Relaxed surfaces of Zn7Cu6Al4Se16 (I-43m)

Miller indices refer to the conventional cell with roughly a = 11.4 Å. A slab's termination, or an adsorbate's site, needn't be the most stable one. Unless it was free, the lattice is the bulk crystal's, which may come from another functional.

A (110) slab (8 Al, 12 Cu, 32 Se and 14 Zn atoms), relaxed in r2SCAN with the first 33 atoms held:
66
Lattice="9.7395 0 0 -3.2465 9.1825 0 0 0 28.1666" pbc="T T F"
Zn 0 0 11.089
Se 2.517 0 11.089
Al 4.922 0 11.089
Cu 1.572 2.224 11.089
Se -0.839 2.373 11.089
Al -1.641 4.641 11.089
Se 5.691 4.634 11.089
Se 2.472 6.91 11.089
Cu 4.921 6.959 11.089
Cu 8.167 1.112 13.015
Cu -1.674 8.071 13.015
Se 5.719 1.136 13.057
Se 2.412 3.411 13.06
Zn 4.87 3.443 13.077
Zn 1.623 5.739 13.077
Se -0.835 5.77 13.057
Se 5.654 7.996 13.144
Se 2.412 0.002 15.028
Se -0.802 2.274 15.028
Al 1.606 2.271 15.022
Zn 4.87 0 15.065
Zn -1.623 4.591 15.065
Se 5.658 4.593 15.102
Se 2.444 6.865 15.102
Al 4.852 6.862 15.108
Se 2.407 3.405 16.986
Zn 8.116 1.148 17.053
Se 5.658 1.179 17.073
Cu 4.819 3.479 17.115
Se -0.774 5.728 17.073
Cu 1.674 5.703 17.115
Zn -1.623 8.035 17.053
Se 5.658 8.002 17.07
Se 2.475 0.089 6.708
Se -0.741 2.363 6.708
Se 5.6 4.649 7.139
Se 2.516 6.829 7.139
Zn 7.921 4.237 7.677
Zn 1.354 8.88 7.677
Al 1.286 1.819 7.824
Al 4.553 6.44 8.37
Cu 8.389 1.531 8.867
Se 5.885 8.323 8.926
Cu -1.353 8.419 8.867
Zn 4.886 3.353 9.094
Zn 1.533 5.724 9.094
Se 5.828 1.121 9.153
Se 2.424 3.429 9.153
Se -0.885 5.868 9.153
Se 2.423 0.054 19.019
Se -0.756 2.303 19.019
Se 5.76 4.686 18.994
Se 2.498 6.992 18.994
Al 4.841 0.044 19.09
Al -1.572 4.578 19.09
Zn 3.222 4.557 19.138
Cu 1.69 2.39 19.161
Cu 4.962 7.017 19.3
Zn 7.89 0.757 20.544
Cu 4.722 3.093 20.456
Cu 1.343 5.483 20.456
Zn -1.916 7.691 20.544
Se 5.579 1.016 21.099
Se -0.902 5.599 21.099
Se 2.455 3.472 21.154
Se 5.658 8.001 21.356

A (210) slab (20 Al, 30 Cu, 80 Se and 35 Zn atoms), relaxed in r2SCAN with the first 57 atoms held:
165
Lattice="11.2462 0 0 0 25.1472 0 0 0 26.7136" pbc="T T F"
Se 7.017 5.628 11.442
Se 4.17 11.924 11.407
Se 4.229 24.547 11.44
Se 1.394 5.651 11.512
Se 9.8 11.95 11.487
Se 1.453 18.168 11.492
Se 7.069 18.248 11.465
Se 9.853 24.477 11.464
Al 2.781 3.786 12.14
Al 8.404 3.759 12.059
Zn 0 10.059 12.099
Cu 5.623 10.138 12.139
Al 2.842 16.305 12.113
Al 8.465 16.386 12.086
Cu 0 22.554 12.06
Zn 5.623 22.633 12.099
Se 7.017 1.893 12.687
Se 4.229 8.214 12.735
Se 1.446 14.443 12.734
Se 7.076 14.523 12.707
Se 4.177 20.741 12.712
Se 1.394 1.917 12.757
Se 9.853 8.144 12.759
Se 9.793 20.768 12.792
Cu 0 18.9 13.278
Zn 2.812 0 13.357
Zn 8.435 0 13.357
Cu 0 6.247 13.436
Zn 5.623 6.287 13.357
Cu 2.9 12.574 13.357
Zn 5.623 12.574 13.357
Cu 8.347 12.574 13.357
Zn 5.623 18.86 13.357
Se 9.793 4.38 13.922
Se 4.177 4.406 14.002
Se 7.076 10.624 14.007
Se 1.446 10.704 13.98
Se 4.229 16.933 13.978
Se 9.853 17.003 13.955
Se 1.394 23.231 13.957
Se 7.017 23.254 14.027
Zn 5.623 2.515 14.614
Al 2.842 8.842 14.601
Al 8.465 8.761 14.628
Cu 5.623 15.01 14.575
Zn 0 15.088 14.614
Al 2.781 21.362 14.573
Cu 0 2.593 14.654
Al 8.404 21.389 14.655
Se 7.069 6.899 15.248
Se 1.453 6.979 15.222
Se 9.8 13.197 15.227
Se 1.394 19.496 15.201
Se 4.229 0.6 15.273
Se 9.853 0.67 15.25
Se 4.17 13.224 15.307
Se 7.017 19.52 15.272
Se 6.019 4.234 7.255
Zn 4.88 2.087 7.427
Se 7.121 16.811 7.364
Se 1.598 4.365 7.499
Se 1.368 17.039 7.525
Se 9.344 23.136 7.549
Se 4.022 10.702 7.561
Se 9.867 10.757 7.623
Se 3.801 23.292 7.605
Cu 5.228 24.989 8.136
Al 3.784 4.827 8.208
Zn 0.051 24.06 8.249
Cu 2.686 2.499 8.477
Zn 2.183 15.074 8.609
Cu 10.793 9.032 8.725
Zn 7.904 15.074 8.662
Se 7.17 0.802 8.847
Se 9.892 6.873 8.754
Zn 5.372 9.287 8.763
Se 6.945 12.942 8.785
Se 1.184 12.992 8.798
Cu 10.663 17.449 8.838
Se 4.418 19.447 8.785
Se 9.677 19.613 8.776
Zn 5.097 21.736 8.793
Cu 10.82 21.696 8.811
Cu 7.522 3.243 8.907
Se 4.354 6.978 9.046
Se 1.396 0.583 9.092
Zn 6.246 17.815 9.214
Al 2.667 17.875 9.273
Zn 0.148 5.149 9.414
Al 2.788 11.282 9.421
Al 8.551 11.323 9.46
Cu 5.792 4.994 9.601
Al 8.354 23.989 9.574
Al 2.747 23.81 9.707
Se 9.699 3.26 10.081
Se 4.017 15.96 10.063
Se 1.398 9.407 10.206
Se 9.788 15.69 10.212
Se 1.421 21.907 10.227
Se 7.002 22.058 10.2
Se 4.173 3.15 10.306
Se 7.16 9.446 10.304
Cu 5.696 1.238 10.7
Zn 8.591 7.439 10.665
Cu 2.945 20.014 10.701
Zn 2.817 7.52 10.835
Zn 0.032 13.748 10.825
Cu 8.419 20.2 10.82
Zn 11.079 1.384 10.902
Cu 6.065 13.308 10.925
Zn 10.409 18.841 10.896
Zn 10.409 6.306 15.818
Cu 6.065 11.839 15.789
Zn 11.079 23.763 15.812
Cu 8.419 4.947 15.893
Zn 0.032 11.399 15.888
Zn 2.817 17.628 15.878
Cu 2.945 5.133 16.013
Zn 8.591 17.708 16.048
Cu 5.696 23.909 16.013
Se 7.16 15.701 16.41
Se 4.173 21.997 16.407
Se 7.002 3.089 16.513
Se 1.421 3.24 16.487
Se 9.788 9.458 16.502
Se 1.398 15.74 16.508
Se 9.699 21.887 16.633
Se 4.017 9.187 16.65
Al 2.747 1.338 17.007
Al 8.354 1.158 17.14
Cu 5.792 20.154 17.113
Al 8.551 13.824 17.254
Al 2.788 13.865 17.293
Zn 0.148 19.999 17.3
Al 2.667 7.273 17.44
Zn 6.246 7.332 17.499
Se 1.396 24.565 17.621
Se 4.354 18.169 17.668
Cu 7.522 21.905 17.806
Zn 5.097 3.411 17.921
Cu 10.82 3.451 17.903
Se 9.677 5.534 17.937
Se 4.418 5.701 17.928
Cu 10.663 7.698 17.876
Se 1.184 12.155 17.915
Se 6.945 12.205 17.929
Se 7.17 24.345 17.867
Zn 5.372 15.86 17.95
Cu 10.793 16.115 17.989
Se 9.892 18.274 17.959
Zn 2.183 10.073 18.104
Zn 7.904 10.073 18.051
Cu 2.686 22.649 18.237
Zn 0.051 1.087 18.465
Al 3.784 20.32 18.506
Cu 5.228 0.158 18.577
Se 3.801 1.855 19.108
Se 9.867 14.391 19.091
Se 9.344 2.011 19.165
Se 1.368 8.108 19.189
Se 4.022 14.445 19.152
Se 1.598 20.783 19.214
Se 7.121 8.336 19.35
Zn 4.88 23.06 19.286
Se 6.019 20.914 19.459

A (110) slab (8 Al, 12 Cu, 32 Se and 14 Zn atoms), relaxed in r2SCAN with the first 33 atoms held:
66
Lattice="9.7395 0 0 -3.2465 9.1825 0 0 0 28.1187" pbc="T T F"
Se 2.412 0.002 11.009
Zn 4.87 0 11.046
Se -0.802 2.274 11.009
Al 1.606 2.271 11.003
Zn -1.623 4.591 11.046
Se 5.658 4.593 11.083
Se 2.444 6.865 11.083
Al 4.852 6.862 11.089
Zn 8.116 1.148 13.034
Se 2.407 3.405 12.967
Zn -1.623 8.035 13.034
Se 5.658 1.179 13.054
Cu 4.819 3.479 13.096
Se -0.774 5.728 13.054
Cu 1.674 5.703 13.096
Se 5.658 8.002 13.051
Se 2.444 0.043 15.022
Al 4.852 0.05 15.022
Se -0.774 2.319 15.022
Cu 1.674 2.367 15.022
Al -1.571 4.591 15.022
Zn 3.246 4.591 15.022
Se 5.764 4.591 15.022
Cu 4.819 6.815 15.022
Se 2.407 6.964 15.022
Cu 4.819 3.479 16.948
Cu 1.674 5.703 16.948
Zn 8.116 1.148 17.01
Se 5.658 1.179 16.99
Se -0.774 5.728 16.99
Zn -1.623 8.035 17.01
Se 5.658 8.002 16.993
Se 2.407 3.405 17.078
Se 8.832 2.201 6.713
Se -0.869 9.061 6.713
Zn 6.208 8.779 6.798
Se 5.652 4.598 6.982
Se 2.451 6.861 6.982
Cu 1.263 1.787 7.542
Cu 4.828 6.827 7.503
Al 7.83 4.107 7.671
Al 1.262 8.752 7.671
Cu 8.206 1.325 8.897
Cu -1.486 8.178 8.897
Se 5.682 1.145 9.016
Se 2.365 3.345 8.996
Zn 4.819 3.495 9.002
Se -0.814 5.739 9.016
Zn 1.689 5.709 9.002
Se 5.763 8.15 9.243
Se 5.694 4.661 18.896
Se 2.496 6.922 18.896
Se 2.461 0.012 19.006
Se -0.809 2.324 19.006
Zn 4.964 0.063 19.132
Al 1.59 2.249 19.074
Zn -1.595 4.701 19.132
Al 4.915 6.951 19.094
Zn 4.722 3.122 20.44
Zn 1.37 5.493 20.44
Cu 7.952 0.744 20.47
Cu -1.949 7.745 20.47
Se 2.377 3.361 21.021
Se 5.717 1.113 21.137
Se -0.856 5.761 21.137
Se 5.56 7.863 21.15

A (211) slab (12 Al, 18 Cu, 48 Se and 21 Zn atoms), relaxed in r2SCAN with the first 33 atoms held:
99
Lattice="9.7395 0 0 0 15.9045 0 0 0 26.8823" pbc="T T F"
Cu 4.819 1.926 11.736
Se 2.407 2.055 11.661
Se 2.412 5.981 11.667
Zn 4.87 5.964 11.7
Se 2.412 9.923 11.667
Zn 4.87 9.94 11.7
Se 2.407 13.849 11.661
Cu 4.819 13.979 11.736
Zn 3.246 0 12.848
Se 5.764 0 12.848
Al 8.169 0 12.848
Se 5.658 3.939 12.849
Zn 8.116 3.976 12.848
Zn 8.116 11.928 12.848
Se 5.658 11.965 12.849
Se 5.691 7.952 12.891
Al 8.099 7.952 12.897
Cu 1.674 1.926 13.96
Se 8.965 1.968 13.984
Zn 1.623 5.964 13.996
Se 8.905 5.984 14.027
Zn 1.623 9.94 13.996
Se 8.905 9.92 14.027
Se 8.965 13.936 13.984
Cu 1.674 13.979 13.96
Cu 4.819 0 15.072
Se 2.444 3.939 15.122
Al 4.852 3.933 15.119
Se 2.444 11.965 15.122
Al 4.852 11.971 15.119
Se 2.407 0 15.221
Se 2.472 7.952 15.166
Cu 4.921 7.952 15.215
Se 8.697 1.969 6.929
Se 8.543 5.681 6.905
Se 8.543 10.223 6.905
Se 8.697 13.936 6.929
Zn 8.546 7.952 6.979
Zn 1.101 1.996 7.629
Zn 1.101 13.909 7.629
Cu 0.911 6.033 7.771
Cu 0.911 9.872 7.771
Se 2.248 7.952 7.867
Se 2.471 0 8.003
Se 2.242 4.044 8.302
Se 2.242 11.861 8.302
Zn 4.527 3.996 8.95
Zn 4.527 11.908 8.95
Al 4.178 7.952 9.121
Zn 8.285 1.931 9.215
Cu 8.43 6.138 9.223
Cu 8.43 9.766 9.223
Zn 8.285 13.973 9.215
Al 4.369 0 9.389
Se 5.691 1.962 9.414
Se 5.658 6.07 9.381
Se 5.658 9.835 9.381
Se 5.691 13.943 9.414
Cu 1.734 7.952 10.289
Cu 1.82 0 10.416
Se 8.837 4.007 10.527
Se 8.837 11.897 10.527
Se 9.01 0 10.602
Al 1.463 4.054 10.578
Se 8.983 7.952 10.647
Al 1.463 11.85 10.578
Zn 8.239 2.019 16.269
Cu 8.1 5.818 16.34
Se 5.663 5.871 16.304
Se 5.663 10.034 16.304
Cu 8.1 10.087 16.34
Zn 8.239 13.886 16.269
Se 5.711 2.132 16.458
Se 5.711 13.773 16.458
Se 8.868 7.952 17.211
Se 8.999 0 17.407
Al 1.469 7.952 17.446
Se 8.967 3.928 17.548
Zn 1.851 4.026 17.514
Zn 1.851 11.878 17.514
Se 8.967 11.977 17.548
Al 1.705 0 17.599
Al 6.61 4.156 17.849
Al 6.61 11.748 17.849
Zn 4.422 7.952 18.003
Se 2.304 6.084 18.681
Se 2.304 9.821 18.681
Se 2.272 1.981 18.775
Se 2.272 13.924 18.775
Cu 7.437 7.952 18.93
Cu 7.431 0 19.037
Zn 4.636 1.912 19.253
Zn 4.636 13.993 19.253
Cu 4.574 5.942 19.378
Cu 4.574 9.962 19.378
Se 5.718 3.962 19.974
Se 5.718 11.942 19.974
Se 5.605 7.952 20.195
Se 5.587 0 20.299

A (321) slab (16 Al, 24 Cu, 64 Se and 28 Zn atoms), relaxed in r2SCAN with the first 50 atoms held:
132
Lattice="9.7395 0 0 -3.2465 24.2945 0 0 0 25.5326" pbc="T T F"
Cu 1.572 4.786 10.807
Zn 8.116 10.846 10.878
Se 5.658 10.859 10.912
Zn 4.87 16.919 10.878
Se 2.412 16.955 10.886
Cu 1.572 22.925 10.901
Se -0.839 23.066 10.852
Se 8.9 4.757 10.954
Se 2.412 2.626 11.6
Zn 4.87 2.603 11.629
Se -0.802 8.644 11.601
Al 1.606 8.639 11.597
Zn -1.623 14.75 11.629
Zn 0 20.824 11.629
Se 2.517 20.824 11.629
Al 4.922 20.824 11.629
Se 5.658 14.725 11.656
Se 2.412 6.497 12.345
Se 5.658 0.397 12.375
Zn 8.116 0.434 12.381
Zn 4.87 6.507 12.381
Se -0.774 12.577 12.403
Cu -1.572 18.723 12.357
Se 5.719 18.676 12.373
Cu 1.674 12.568 12.451
Se 2.407 10.353 13.081
Se -0.802 16.526 13.118
Al 1.606 16.532 13.116
Cu -1.572 22.505 13.085
Se 5.719 22.542 13.117
Se 5.691 4.33 13.174
Al 8.099 4.329 13.181
Cu 4.819 10.466 13.179
Cu 1.572 20.404 13.813
Zn 1.623 2.169 13.884
Se 8.905 2.183 13.918
Zn 8.116 8.243 13.884
Se 5.658 8.279 13.892
Cu 4.819 14.249 13.907
Se 2.407 14.39 13.858
Se -0.839 20.375 13.96
Zn 1.623 6.074 14.635
Al -1.571 12.147 14.635
Zn 3.246 12.147 14.635
Se 5.764 12.147 14.635
Se 2.412 18.244 14.606
Zn 4.87 18.221 14.635
Se -0.802 24.262 14.607
Al 1.606 24.257 14.603
Se 8.905 6.048 14.662
Se -0.801 21.719 6.744
Se 2.207 15.918 6.827
Se 8.557 3.238 6.853
Se 5.63 9.281 6.992
Cu 4.05 14.819 7.418
Se 2.381 19.466 7.562
Zn 8.385 5.317 7.725
Se -0.661 7.544 7.709
Se 5.505 13.105 7.742
Al 1.217 21.496 7.693
Se 2.127 1.152 7.825
Cu 0.939 3.21 7.826
Al 7.717 9.462 7.796
Se 2.257 5.121 8.397
Zn 4.373 1.249 8.451
Se -0.896 11.436 8.549
Cu 7.559 13.733 8.516
Zn 4.512 19.45 8.507
Se 2.392 23.473 8.517
Se 5.645 17.294 8.557
Cu 1.443 7.249 8.655
Zn 1.905 15.356 9.02
Cu -1.178 21.524 9.025
Cu 8.304 3.244 9.223
Zn 1.423 11.307 9.205
Zn 4.647 23.288 9.226
Zn 4.941 9.202 9.267
Se 5.656 3.085 9.351
Al 4.337 5.06 9.357
Se 2.466 9.162 9.418
Se -0.758 15.306 9.404
Se 5.835 21.245 9.437
Al -1.955 17.333 9.512
Cu 1.92 19.136 9.903
Cu 8.238 6.845 9.957
Al 4.912 13.042 9.991
Se -0.646 19.209 9.952
Al 1.558 0.91 10.087
Se 8.868 0.982 10.135
Se 5.658 6.885 10.087
Se 2.462 13.154 10.216
Se 2.462 22.147 15.33
Se -0.765 9.985 15.414
Cu 1.671 10.123 15.386
Se 5.662 16.012 15.429
Zn -1.547 16.129 15.444
Cu 4.824 3.823 15.546
Se 2.377 3.875 15.484
Zn 4.957 22.34 15.453
Se 2.575 7.891 15.947
Se 5.781 20.033 16.008
Se 5.87 1.625 16.088
Se -0.71 13.816 16.123
Al 5.043 7.812 16.188
Cu 8.473 1.779 16.331
Zn 7.104 3.911 16.323
Cu 2.075 14.036 16.285
Al -1.555 19.903 16.261
Se 2.538 11.759 16.895
Zn -1.641 23.749 16.937
Cu 5.007 11.821 16.977
Se -0.861 17.783 17.05
Zn 1.639 17.891 16.979
Al 1.044 2.698 17.146
Se 5.578 5.678 17.119
Cu 8.138 6.037 17.073
Se 5.712 23.897 17.072
Zn 7.061 13.326 17.231
Al 4.321 15.058 17.179
Zn 1.453 21.223 17.326
Cu 4.081 1.712 17.427
Zn 7.805 9.092 17.359
Cu 4.256 19.712 17.614
Zn 1.088 7.737 17.654
Se 5.536 9.518 17.743
Se -0.862 21.603 17.77
Se 2.258 15.732 17.93
Se 8.831 3.675 17.998
Se 2.211 1.307 18.589
Se 5.367 13.605 18.718
Se 2.322 19.525 18.685
Se -0.833 7.542 18.794
